Relaxed structures: Pnma LaScO3(100) on Immm Na2PtO2(001)

1 cell of LaScO3(100) on 3 of Na2PtO2(001), with [001] along [110]; the film is strained by −2.2% and −4.8% in the plane and +3.1% along its normal. The learned potential PET-MAD placed the film on the substrate, for up to three pairs of terminations. DFT then relaxed up to 6 Å on each side of the interface, with the rest of the substrate held and the rest of the film rigid, and the same atoms of each slab alone.

The interface (14 La, 24 Na, 66 O, 12 Pt and 14 Sc atoms), relaxed in r2SCAN+rVV10:
130
Lattice="3.1359 4.5388 0 -6.2719 4.5388 0 0 0 51.84" pbc="T T F"
Na -0.001 0.01 6.618
Na -3.137 4.548 6.618
Na -0.001 4.549 6.618
O -3.131 2.278 6.788
O 0.005 2.278 6.788
O -3.131 6.817 6.788
Pt -1.564 2.269 8.089
Pt -4.7 6.808 8.089
Pt -1.564 6.808 8.089
O -3.131 2.271 9.421
O 0.005 2.271 9.421
O -3.131 6.81 9.421
Na -3.139 4.54 9.806
Na -0.003 4.54 9.806
Na 3.133 4.54 9.806
Na -1.562 2.269 11.154
Na -4.698 6.808 11.154
Na -1.562 6.808 11.154
O -4.704 4.539 11.508
O -1.568 4.539 11.508
O 1.568 4.539 11.508
Pt 0 0 12.833
Pt -3.136 4.539 12.833
Pt 0 4.539 12.833
O -4.704 4.539 14.158
O -1.568 4.539 14.158
O 1.568 4.539 14.158
Na -1.568 2.269 14.479
Na 1.568 2.269 14.479
Na -1.568 6.808 14.479
Na 0 0 15.863
Na -3.136 4.539 15.863
Na 0 4.539 15.863
O -3.136 2.269 16.184
O 0 2.269 16.184
O -3.136 6.808 16.184
Pt -1.568 2.269 17.509
Pt 1.568 2.269 17.509
Pt -1.568 6.808 17.509
O -3.135 2.27 18.828
O -0.001 2.271 18.826
O -3.135 6.813 18.823
Na -0.004 0.003 19.164
Na -3.145 4.544 19.166
Na -0.011 4.538 19.17
Na -1.565 2.268 20.539
Na -4.693 6.799 20.525
Na -1.565 6.828 20.527
O 1.564 4.496 20.897
O -4.722 4.565 20.89
O -1.591 4.562 20.879
Pt -0.028 4.512 22.217
Pt 3.106 4.524 22.222
Pt -3.14 4.58 22.213
O 1.543 4.39 23.51
O -4.685 4.645 23.528
O -1.589 4.577 23.532
Na -1.925 2.143 23.75
Na 0.909 2.261 23.657
Na -1.81 6.909 23.7
O -3.097 2.798 25.528
O -0.113 1.012 25.571
La -4.159 4.88 25.902
O -2.752 7.06 25.887
O 0.144 4.404 26.212
Sc 2.053 3.918 26.331
Sc -1.038 5.973 26.486
La -1.125 2.602 26.878
O 1.427 2.202 27.701
O -2.384 4.832 27.662
O 2.365 4.777 28.19
O -0.321 6.663 28.257
La -2.811 7.015 29.059
O -0.856 2.987 29.287
Sc 0.45 1.425 29.395
Sc -2.745 3.712 29.439
O -4.631 4.361 29.653
La 0.462 4.888 29.768
O 1.685 2.555 30.643
O -2.113 5.298 30.624
O -0.534 0.746 31.201
O -3.034 2.554 31.191
La -4.267 4.883 32.073
O 0.078 4.367 32.189
Sc 1.973 3.688 32.402
Sc -1.164 5.957 32.404
O -2.407 7.544 32.616
La -1.196 2.492 32.73
O 1.349 2.089 33.602
O -2.428 4.817 33.611
O 2.273 4.82 34.175
O -0.222 6.63 34.185
La -2.764 7.03 35.06
O -0.839 3.004 35.171
Sc 0.405 1.417 35.382
Sc -2.731 3.688 35.384
O -4.625 4.368 35.597
La 0.438 4.884 35.713
O 1.671 2.554 36.597
O -2.106 5.286 36.587
O -0.534 0.746 37.165
O -3.034 2.554 37.154
La -4.267 4.883 38.037
O 0.078 4.367 38.153
Sc 1.973 3.688 38.366
Sc -1.164 5.957 38.368
O -2.407 7.544 38.58
La -1.196 2.492 38.694
O 1.349 2.089 39.566
O -2.428 4.817 39.575
O 2.273 4.82 40.139
O -0.222 6.63 40.15
La -2.76 7.033 40.981
O -0.838 3.009 41.16
Sc 0.396 1.401 41.353
Sc -2.743 3.677 41.353
O -4.623 4.37 41.561
La 0.46 4.915 41.708
O 1.667 2.595 42.51
O -2.066 5.284 42.51
O -0.552 0.698 43.105
O -3.079 2.525 43.097
La -4.337 4.806 44.064
Sc 1.957 3.505 44.263
O 0.227 4.574 44.338
Sc -1.331 5.885 44.27
La -1.169 2.59 44.616
O -2.428 7.518 44.701
O 0.965 2.036 45.219
O -2.373 4.45 45.23

The strained slab of Pnma LaScO3(100) alone (14 La, 42 O and 14 Sc atoms), relaxed in r2SCAN+rVV10:
70
Lattice="3.1359 4.5388 0 -6.2719 4.5388 0 0 0 33.6" pbc="T T F"
O -0.147 0.818 6.938
O -3.081 2.946 6.927
O 0.114 4.419 7.45
La -4.279 4.814 7.538
O -2.567 7.325 7.782
Sc 1.998 3.885 7.875
Sc -0.991 6.047 7.866
La -1.12 2.59 8.106
O 1.37 2.17 9.055
O -2.354 4.87 9.064
O 2.299 4.793 9.639
O -0.255 6.658 9.636
La -2.781 7.011 10.442
O -0.836 3.013 10.613
Sc 0.422 1.447 10.803
Sc -2.714 3.714 10.804
O -4.612 4.387 10.974
La 0.443 4.9 11.177
O 1.676 2.563 12.033
O -2.104 5.294 12.024
O -0.53 0.756 12.593
O -3.029 2.564 12.582
La -4.263 4.893 13.465
O 0.082 4.378 13.581
Sc 1.977 3.698 13.794
Sc -1.16 5.967 13.796
O -2.402 7.554 14.008
La -1.192 2.502 14.122
O 1.354 2.099 14.994
O -2.423 4.827 15.003
O 2.278 4.83 15.567
O -0.218 6.64 15.578
La -2.759 7.04 16.452
O -0.834 3.014 16.563
Sc 0.41 1.427 16.774
Sc -2.726 3.698 16.776
O -4.62 4.378 16.989
La 0.442 4.894 17.105
O 1.675 2.564 17.989
O -2.101 5.296 17.979
O -3.029 2.564 18.547
O -0.53 0.756 18.557
La -4.263 4.893 19.429
O 0.082 4.378 19.545
Sc 1.977 3.698 19.758
Sc -1.16 5.967 19.76
O -2.402 7.554 19.972
La -1.192 2.502 20.086
O 1.354 2.099 20.958
O -2.423 4.827 20.967
O 2.278 4.83 21.531
O -0.218 6.64 21.541
La -2.756 7.043 22.373
O -0.833 3.019 22.552
Sc 0.401 1.411 22.745
Sc -2.738 3.687 22.745
O -4.618 4.38 22.953
La 0.464 4.925 23.1
O 1.672 2.605 23.902
O -2.061 5.295 23.902
O -0.547 0.708 24.497
O -3.074 2.535 24.489
La -4.332 4.816 25.456
Sc 1.962 3.515 25.654
O 0.231 4.584 25.73
Sc -1.326 5.895 25.662
La -1.164 2.6 26.008
O -2.423 7.528 26.093
O 0.97 2.047 26.611
O -2.368 4.46 26.621
